Relaxed structures from a DFT study of the gas-phase reaction MoO2Br2 + HOSiH2OSiH2OH → MoO(OSiH2OSiH2OH)(OH)Br2; second reactant: a molecular model of a pair of neighbouring silanols, surface modeled: silica

They can include metastable forms and fragments. Learned potentials proposed many of the starting structures.

The reactants' complex (2 Br, 6 H, 1 Mo, 5 O and 2 Si atoms, singlet), relaxed in ωB97X-D3(BJ):
16
pbc="F F F"
Mo -0.438 -1.036 -1.437
Br -0.815 1.192 -2.681
Br -2.669 -1.841 -1.876
O 0.431 -1.846 -2.583
O -0.014 -1.766 0.019
O -1.508 0.413 0.201
H -1.798 1.234 -0.216
Si -0.936 0.412 1.768
H -1.527 1.578 2.46
H -1.298 -0.869 2.39
O 0.687 0.625 1.734
Si 1.906 0.268 0.72
H 2.493 -1.052 0.981
H 2.892 1.367 0.761
O 1.318 0.249 -0.863
H 1.276 1.072 -1.377
